Relaxed crystal structures

Na3Sr3Bi2P (P-62m), relaxed in r2SCAN+rVV10:
{"group": "P-62m", "cell": {"a": 8.126, "c": 4.793}, "sites": [["Na", "3f", 0.2294, 0, 0], ["Sr", "3g", 0.6078, 0, 0.5], ["Bi", "2c", "1/3", "2/3", 0], ["P", "1b", 0, 0, 0.5]]}

Sr2ZnAsP (Cmc21), relaxed in r2SCAN+rVV10:
{"group": "Cmc2_1", "cell": {"a": 4.244, "b": 16.153, "c": 7.559}, "sites": [["Sr", "4a", 0, 0.0351, 0], ["Sr", "4a", 0, 0.2102, 0.3396], ["Zn", "4a", 0, 0.4051, 0.1474], ["As", "4a", 0, 0.4355, 0.7964], ["P", "4a", 0, 0.1642, 0.7234]]}

Sr2CdP2 (Cmc21), relaxed in r2SCAN+rVV10:
{"group": "Cmc2_1", "cell": {"a": 4.328, "b": 16.497, "c": 7.482}, "sites": [["Sr", "4a", 0, 0.0372, 0], ["Sr", "4a", 0, 0.2034, 0.3422], ["Cd", "4a", 0, 0.4039, 0.1535], ["P", "4a", 0, 0.1747, 0.7429], ["P", "4a", 0, 0.439, 0.7968]]}

Sr2ZnAsP (Pmmn), relaxed in r2SCAN+rVV10:
{"group": "Pmmn", "origin": 2, "cell": {"a": 4.19, "b": 7.994, "c": 7.712}, "sites": [["Sr", "4e", 0.25, 0.0115, 0.7262], ["Zn", "2a", 0.25, 0.25, 0.0862], ["As", "2a", 0.25, 0.25, 0.3999], ["P", "2b", 0.25, 0.75, 0.0698]]}
